Relaxed structures: P-4m2 Si3Ge(110) [diamond structure (100)] on P4mm BaTiO3(100)

1 cell of Si3Ge(110) on 2 of BaTiO3(100), with [1-10] along [011]; the film is strained by +4.2% and +2.5% in the plane and −3.0% along its normal. The learned potential PET-MAD placed the film on the substrate, for up to three pairs of terminations. DFT then relaxed up to 6 Å on each side of the interface, with the rest of the substrate held and the rest of the film rigid, and the same atoms of each slab alone.

The interface (Ba10Ge9H4O30Si27Ti10), relaxed in r2SCAN+rVV10:
90
Lattice="3.9762 4.0379 0 -3.9762 4.0379 0 0 0 57.6" pbc="T T F"
Ba 0.01 0.02 6.849
Ba 0.01 4.058 6.849
O -1.995 6.006 6.803
O 1.981 6.006 6.803
O -0.008 1.98 8.714
Ti -1.972 2.074 8.696
Ti 2.004 2.074 8.696
O -1.99 3.969 8.706
O 1.986 3.969 8.706
O -0.008 6.018 8.714
O -1.99 6.01 10.744
O 1.986 6.01 10.744
Ba 0.004 0.014 10.754
Ba 0.004 4.052 10.754
O 0 1.974 12.714
Ti -1.988 2.087 12.714
Ti 1.988 2.087 12.714
O -1.988 3.953 12.714
O 1.988 3.953 12.714
O 0 6.012 12.714
Ba 0 0.013 14.702
Ba 0 4.051 14.702
O -1.988 6.012 14.702
O 1.988 6.012 14.702
O 0 1.974 16.69
Ti -1.988 2.087 16.69
Ti 1.988 2.087 16.69
O -1.988 3.953 16.69
O 1.988 3.953 16.69
O 0 6.012 16.69
Ba 0 0.013 18.678
Ba 0 4.051 18.678
O -1.988 6.012 18.678
O 1.988 6.012 18.678
O -0.022 6.013 20.646
O -0.027 1.968 20.703
Ti -1.956 2.098 20.651
Ti 2.028 2.098 20.662
O -1.996 3.944 20.665
O 1.976 3.945 20.665
Ba -3.97 4.031 22.669
Ba 0.007 4.09 22.654
O -1.93 5.992 22.653
O 1.919 5.994 22.658
O 0.002 1.988 24.48
Ti -1.841 2.154 24.585
Ti 1.842 2.151 24.608
O -1.982 3.917 24.613
O 1.987 3.913 24.617
O 0.001 5.953 24.92
Si 0.009 5.816 26.561
Ge -1.69 1.801 27.286
Si -2.193 5.844 27.32
Si -2.013 3.835 28.652
Si 2.037 3.809 28.656
Ge 0.011 3.846 29.994
Si 0.013 7.864 30.02
Si 0.042 1.803 31.321
Si -0.007 5.869 31.334
Si -1.971 5.854 32.686
Ge 2.006 5.855 32.669
Si -2 3.847 33.994
Si 2.034 3.824 33.993
Ge 0.018 3.836 35.322
Si 0.017 7.873 35.339
Si 0.046 1.805 36.646
Si -0.012 5.866 36.648
Si -1.971 5.854 37.992
Ge 2.006 5.855 37.976
Si -2 3.847 39.301
Si 2.034 3.824 39.299
Ge 0.018 3.836 40.629
Si 0.017 7.873 40.645
Si 0.046 1.805 41.953
Si -0.012 5.866 41.954
Si -1.971 5.854 43.298
Ge 2.006 5.855 43.282
Si 2.027 3.812 44.613
Si -1.991 3.857 44.604
Si 0.027 7.871 45.939
Ge 0.008 3.833 45.956
Si 0.023 1.779 47.268
Si 0.012 5.885 47.27
Ge 2.006 5.732 48.607
Si -1.972 5.925 48.559
H -1.946 4.759 49.483
H -1.941 2.869 49.588
Si 1.971 3.773 49.923
H 0.75 3.77 50.777
H 3.167 3.774 50.814

The strained slab of P-4m2 Si3Ge(110) [diamond structure (100)] alone (Ge9H4Si27), relaxed in r2SCAN+rVV10:
40
Lattice="3.9762 4.0379 0 -3.9762 4.0379 0 0 0 38.4" pbc="T T F"
Si -0.077 4.833 6.873
Ge 1.455 5.877 8.306
Si -1.424 5.862 8.408
Si -2.038 3.87 9.609
Si 2.084 3.858 9.599
Ge 0.025 3.768 10.931
Si 0.021 7.939 11.011
Si -0.003 5.862 12.257
Si 0.051 1.811 12.351
Ge 2.013 5.856 13.643
Si -1.964 5.854 13.659
Si -1.993 3.848 14.968
Si 2.041 3.824 14.966
Ge 0.025 3.837 16.296
Si 0.024 7.873 16.312
Si 0.053 1.805 17.619
Si -0.005 5.867 17.621
Ge 2.013 5.856 18.949
Si -1.964 5.854 18.965
Si -1.993 3.848 20.274
Si 2.041 3.824 20.273
Ge 0.025 3.837 21.602
Si 0.024 7.873 21.618
Si 0.053 1.805 22.926
Si -0.005 5.867 22.927
Si -1.964 5.854 24.271
Ge 2.013 5.856 24.255
Si 2.034 3.813 25.586
Si -1.984 3.857 25.577
Ge 0.015 3.834 26.929
Si 0.034 7.871 26.912
Si 0.03 1.78 28.241
Si 0.019 5.885 28.243
Si -1.965 5.926 29.532
Ge 2.013 5.733 29.58
H -1.939 4.759 30.456
H -1.934 2.87 30.562
Si 1.978 3.773 30.896
H 0.757 3.771 31.75
H 3.174 3.774 31.787

The interface (Ba10Ge9H4O30Si27Ti10), relaxed in r2SCAN+rVV10:
90
Lattice="3.9762 4.0379 0 -3.9762 4.0379 0 0 0 57.6" pbc="T T F"
O 0.096 1.929 6.614
O -1.941 3.887 6.636
O 2.035 3.887 6.636
O 0.096 5.967 6.614
Ti -2.064 2.096 6.746
Ti 1.912 2.096 6.746
Ba -0.019 4.047 8.547
Ba 3.957 4.047 8.547
O -1.966 6.004 8.626
O 2.011 6.004 8.626
O 0.048 1.962 10.614
Ti -2.057 2.101 10.631
Ti 1.919 2.101 10.631
O -1.969 3.935 10.616
O 2.007 3.935 10.616
O 0.048 6 10.614
Ba 0 0.013 12.599
Ba 0 4.051 12.599
O -1.988 6.012 12.599
O 1.988 6.012 12.599
O 0 1.974 14.588
Ti -1.988 2.087 14.588
Ti 1.988 2.087 14.588
O -1.988 3.953 14.588
O 1.988 3.953 14.588
O 0 6.012 14.588
Ba 0 0.013 16.576
Ba 0 4.051 16.576
O -1.988 6.012 16.576
O 1.988 6.012 16.576
O 0 1.974 18.564
Ti -1.988 2.087 18.564
Ti 1.988 2.087 18.564
O -1.988 3.953 18.564
O 1.988 3.953 18.564
O 0 6.012 18.564
O 1.988 6.003 20.53
Ba -0.005 0.009 20.557
Ba 0.001 4.045 20.557
O -1.988 6.019 20.589
Ti 1.982 2.048 22.445
O 0.044 1.97 22.602
Ti -1.998 2.079 22.64
O 1.988 3.91 22.617
O -1.989 4.015 22.629
O -0.042 6.007 22.607
O 1.995 5.973 24.402
Ba 0.004 4.031 24.602
Ba 3.959 4.047 24.602
O -1.994 6.028 24.933
Si -1.983 6.056 26.604
Si -0.186 2.024 27.525
Ge 0.309 6.059 27.451
Si 0.001 4.037 28.858
Si -3.918 4.052 28.857
Ge 2.017 4.034 30.212
Si -1.959 4.056 30.224
Si -1.929 2.043 31.533
Si -1.981 6.046 31.548
Si 0.033 2.028 32.899
Ge 0.034 6.065 32.883
Si 0.004 4.035 34.208
Si -3.914 4.059 34.207
Ge 2.022 4.046 35.536
Si -1.956 4.047 35.552
Si -1.926 2.039 36.859
Si -1.984 6.054 36.861
Si 0.033 2.028 38.205
Ge 0.034 6.065 38.189
Si 0.004 4.035 39.514
Si -3.914 4.059 39.513
Ge 2.022 4.046 40.842
Si -1.956 4.047 40.858
Si -1.926 2.039 42.166
Si -1.984 6.054 42.167
Si 0.033 2.028 43.512
Ge 0.034 6.065 43.495
Si 0.013 4.025 44.817
Si -3.921 4.07 44.827
Si -1.946 4.05 46.152
Ge 2.012 4.049 46.169
Si -1.949 2.065 47.481
Si -1.96 6.036 47.483
Si 0.032 1.957 48.772
Ge 0.033 6.188 48.82
H 0.058 3.124 49.696
H 0.063 5.013 49.802
Si -0.001 0.072 50.136
H -2.782 4.109 51.027
H 2.754 4.112 50.99
